Relaxed structures from a DFT study of N on O's site in amorphous In-Ga-Zn oxide (In:Ga:Zn = 1:3:2)

They can include metastable forms and reference structures, such as a clean host or a free molecule. Learned potentials proposed many of the starting structures, and made any amorphous part.

A periodic cell (Ga36In12NO95Zn24, charge -1), relaxed in r2SCAN:
168
Lattice="12.8947 0 0 0 12.8947 0 0 0 12.8947" pbc="T T T"
O 11.627 0.15 0.147
O 9.361 10.648 0.121
Ga 10.235 4.602 0.181
O 6.638 10.059 0.154
O 9.629 2.771 0.34
O 11.207 8.396 0.328
O 6.311 6.881 0.452
O 3.264 7.384 0.62
O 6.258 12.681 0.609
Zn 3.44 3.191 0.731
O 6.975 2.86 0.815
Ga 0.593 4.9 0.826
O 12.042 3.778 0.903
In 5.125 8.492 0.953
O 4.101 10.339 1.101
O 0.88 9.708 1.231
Zn 2.287 11.157 1.166
Ga 7.628 11.404 1.325
In 6.844 4.995 1.418
Ga 6.106 1.361 1.477
Ga 10.062 9.602 1.549
O 2.143 4.337 1.633
O 10.308 5.758 1.647
O 0.334 6.592 1.562
O 8.914 12.878 1.56
Ga 11.513 7.11 1.724
Zn 1.823 7.929 1.721
Ga 10.712 12.557 1.697
O 0.849 1.542 1.924
Zn 8.806 1.966 2.021
O 4.435 1.987 2.07
O 11.256 10.879 2.18
O 8.413 9.81 2.375
O 5.135 4.658 2.733
In 12.119 2.609 2.784
Zn 4.615 11.387 2.788
O 2.875 12.226 2.767
Zn 2.454 1.206 2.927
O 10.983 8.375 2.936
O 4.964 7.851 3.01
O 6.485 11.383 2.993
O 7.123 1.505 3.056
O 7.918 5.424 3.138
O 11.204 0.645 3.174
O 9.988 3.167 3.339
Ga 9.688 5.018 3.255
In 12.708 9.822 3.268
Ga 1.898 4.37 3.433
Ga 4.683 3.056 3.605
Ga 4.536 6.173 3.594
O 1.483 8.578 3.563
O 0.098 4.355 3.714
O 2.719 5.948 3.924
O 2.836 2.91 4.043
Ga 7.666 10.313 4.003
O 0.654 11.573 4.114
O 10.796 5.936 4.399
Ga 12.417 0.091 4.459
Ga 7.331 0.436 4.498
O 8.54 11.924 4.512
Zn 4.557 8.88 4.57
O 0.107 1.775 4.671
O 4.018 10.715 4.652
Ga 2.392 11.601 4.839
Zn 7.212 5.704 4.908
Ga 1.848 7.352 4.852
O 5.462 2.527 5.13
In 10.47 7.895 5.055
O 8.956 9.438 5.245
O 11.638 9.692 5.193
Ga 12.261 5.039 5.305
O 5.334 5.949 5.266
Zn 9.5 2.869 5.362
O 6.398 9.491 5.43
O 2.686 0.421 5.49
O 0.432 6.628 5.716
In 10.037 11.177 5.687
O 8.288 4.358 5.809
O 8.327 6.989 5.832
O 3.377 7.885 5.782
O 6.058 12.669 5.756
O 8.133 1.519 5.851
O 11.739 12.287 6.077
In 1.415 2.184 6.175
O 10.874 4.006 6.227
Zn 5.246 10.965 6.216
Zn 6.863 3.185 6.29
In 4.41 1.177 6.379
Ga 7.712 8.568 6.398
Zn 12.828 10.451 6.493
O 1.805 10.604 6.453
O 0.474 4.11 6.625
Ga 4.332 6.579 6.711
Zn 9.49 5.582 6.858
O 10.824 7.132 6.985
O 3.149 2.66 7.108
Zn 1.14 5.772 7.428
In 7.367 0.219 7.481
O 3.086 5.524 7.529
O 9.255 11.846 7.533
Ga 11.813 3.191 7.644
O 0.037 1.661 7.724
Zn 11.301 0.266 7.774
O 4.288 10.87 7.876
O 10.353 1.927 8.038
O 6.395 3.836 8.023
O 5.532 7.038 8.03
Ga 2.638 10.071 8.001
O 5.446 1.068 8.124
O 8.336 8.907 8.115
O 12.397 9.579 8.212
Ga 11.891 7.765 8.318
Ga 3.155 3.923 8.395
Zn 6.779 5.581 8.646
O 6.814 11.349 8.608
O 2.97 8.404 8.663
Ga 8.502 10.674 8.75
O 8.739 5.947 8.785
O 0.404 6.737 8.884
O 7.728 1.384 9.117
O 11.647 4.319 9.075
Ga 6.145 2.416 9.202
Ga 8.982 7.7 9.401
Ga 5.284 10.749 9.447
O 12.042 12.348 9.38
O 1.726 3.638 9.511
Ga 4.557 7.732 9.521
Zn 0.343 1.082 9.579
Ga 9.403 1.809 9.586
O 1.779 10.748 9.586
Ga 12.812 10.709 9.624
O 4.343 3.359 9.732
O 10.759 7.766 9.787
O 2.188 0.654 9.856
Zn 10.02 4.92 9.917
Zn 1.716 7.638 10.002
O 5.511 9.11 10.202
O 9.147 10.495 10.385
O 6.143 5.858 10.521
Zn 2.805 2.325 10.589
O 9.256 3.313 10.617
In 0.112 4.254 10.633
O 3.4 6.7 10.581
Ga 2.609 12.029 10.734
O 4.424 11.666 10.837
O 9.856 0.683 10.945
O 6.458 2.943 11.023
Ga 5.237 4.343 11.05
O 8.223 7.859 11.065
O 12.678 2.16 11.238
O 12.161 10.509 11.349
Zn 11.643 7.225 11.41
O 0.523 8.036 11.491
In 10.472 11.731 11.493
O 11.2 5.337 11.602
Ga 7.344 6.47 11.843
Zn 8.062 9.644 11.805
Zn 10.917 1.821 12.12
Ga 8.006 3.249 12.066
O 1.341 5.239 12.059
Ga 3.053 6.054 12.266
O 2.647 1.993 12.424
O 1.789 12.034 12.398
O 4.278 4.648 12.558
N 8.29 5.053 12.644
Ga 12.823 9.358 12.6
Zn 5.171 11.336 12.583
In 0.84 1.011 12.821

A periodic cell (Ga36In12NO95Zn24, charge -1), relaxed in HSE06:
168
Lattice="12.8947 0 0 0 12.8947 0 0 0 12.8947" pbc="T T T"
O 9.36 10.642 0.13
O 11.624 0.141 0.153
Ga 10.236 4.602 0.183
O 6.637 10.046 0.169
O 9.638 2.775 0.332
O 11.2 8.409 0.333
O 6.311 6.876 0.463
O 3.263 7.383 0.609
O 6.269 12.679 0.615
Zn 3.436 3.191 0.728
O 7 2.856 0.828
Ga 0.589 4.903 0.824
O 12.044 3.782 0.917
In 5.119 8.48 0.963
O 4.102 10.326 1.102
O 0.869 9.711 1.219
Zn 2.29 11.152 1.165
Ga 7.624 11.398 1.338
In 6.869 4.999 1.426
Ga 6.12 1.359 1.479
O 0.321 6.593 1.548
O 2.132 4.334 1.629
O 10.316 5.76 1.645
Ga 10.067 9.609 1.56
O 8.921 12.868 1.567
Ga 11.508 7.119 1.716
Zn 1.806 7.931 1.696
Ga 10.718 12.555 1.704
O 0.846 1.543 1.912
Zn 8.808 1.964 2.016
O 4.456 1.995 2.057
O 11.262 10.879 2.187
O 8.423 9.814 2.385
O 5.159 4.66 2.735
In 12.131 2.607 2.78
Zn 4.608 11.365 2.795
O 2.873 12.225 2.777
Zn 2.439 1.202 2.937
O 10.991 8.377 2.936
O 4.958 7.844 3.011
O 6.483 11.364 2.991
O 7.128 1.489 3.062
O 7.937 5.428 3.132
O 11.221 0.652 3.167
O 10 3.174 3.341
Ga 9.704 5.022 3.252
In 12.709 9.824 3.271
Ga 1.902 4.361 3.427
Ga 4.695 3.054 3.591
Ga 4.539 6.165 3.592
O 1.461 8.562 3.551
O 0.105 4.336 3.722
O 2.724 5.936 3.91
O 2.853 2.91 4.02
Ga 7.669 10.319 4.006
O 0.656 11.564 4.124
O 10.8 5.942 4.402
Ga 12.42 0.085 4.452
Ga 7.337 0.442 4.514
O 8.535 11.924 4.525
Zn 4.571 8.867 4.585
O 0.149 1.753 4.656
O 4.011 10.702 4.657
Ga 1.85 7.339 4.83
Ga 2.396 11.607 4.847
Zn 7.222 5.719 4.898
In 10.479 7.904 5.047
O 5.459 2.536 5.127
O 8.966 9.441 5.242
O 11.632 9.702 5.186
Ga 12.263 5.035 5.302
O 5.337 5.952 5.262
Zn 9.493 2.888 5.36
O 6.41 9.495 5.436
O 2.697 0.419 5.506
O 0.443 6.611 5.698
In 10.027 11.178 5.695
O 8.279 4.366 5.806
O 8.327 7.001 5.83
O 3.375 7.858 5.767
O 6.057 12.678 5.76
O 8.132 1.521 5.864
O 11.717 12.296 6.059
In 1.405 2.178 6.187
O 10.873 4.02 6.238
Zn 5.244 10.974 6.212
Zn 6.864 3.185 6.299
In 4.412 1.197 6.371
Ga 7.73 8.58 6.397
Zn 12.823 10.459 6.488
O 1.799 10.618 6.46
O 0.466 4.104 6.627
Ga 4.325 6.559 6.705
Zn 9.486 5.599 6.849
O 10.822 7.16 6.973
O 3.135 2.656 7.106
Zn 1.138 5.778 7.418
In 7.359 0.217 7.485
O 3.082 5.505 7.524
O 9.232 11.831 7.526
O 0.035 1.675 7.722
Ga 11.812 3.204 7.652
Zn 11.316 0.284 7.761
O 4.283 10.877 7.877
O 6.423 3.83 8.041
O 5.502 7.017 8.039
Ga 2.631 10.094 8.007
O 5.457 1.092 8.103
O 10.359 1.935 8.05
O 8.327 8.909 8.122
O 12.386 9.599 8.212
Ga 11.879 7.789 8.31
Ga 3.148 3.912 8.399
O 6.805 11.358 8.613
Zn 6.777 5.582 8.662
O 2.955 8.423 8.652
O 8.746 5.949 8.789
Ga 8.486 10.676 8.757
O 0.396 6.768 8.852
O 7.728 1.364 9.123
O 11.665 4.31 9.098
Ga 6.158 2.414 9.207
O 12.069 12.359 9.348
Ga 8.975 7.699 9.403
Ga 5.275 10.757 9.445
O 1.733 3.633 9.528
Ga 4.529 7.75 9.501
Zn 0.36 1.075 9.574
Ga 9.399 1.797 9.588
Ga 12.806 10.722 9.623
O 1.772 10.753 9.595
O 4.35 3.357 9.725
O 10.75 7.777 9.779
O 2.201 0.647 9.861
Zn 10.024 4.903 9.922
Zn 1.701 7.646 9.991
O 5.496 9.114 10.178
O 9.122 10.512 10.394
O 6.152 5.836 10.538
Zn 2.823 2.312 10.592
O 9.242 3.3 10.614
O 3.387 6.726 10.579
In 0.118 4.22 10.652
Ga 2.61 12.025 10.743
O 4.421 11.658 10.845
O 9.881 0.666 10.93
O 6.456 2.931 11.034
Ga 5.238 4.33 11.051
O 8.214 7.85 11.065
O 12.689 2.148 11.251
O 12.147 10.528 11.345
Zn 11.642 7.218 11.393
O 0.504 8.055 11.483
In 10.447 11.72 11.515
O 11.201 5.331 11.609
Zn 8.06 9.634 11.816
Ga 7.338 6.466 11.853
Zn 10.917 1.801 12.123
Ga 8.008 3.253 12.07
O 1.328 5.243 12.055
Ga 3.047 6.058 12.251
O 2.639 1.993 12.425
O 1.792 12.045 12.403
O 4.254 4.645 12.534
Ga 12.803 9.369 12.593
Zn 5.182 11.33 12.591
N 8.29 5.053 12.653
In 0.846 1.009 12.822
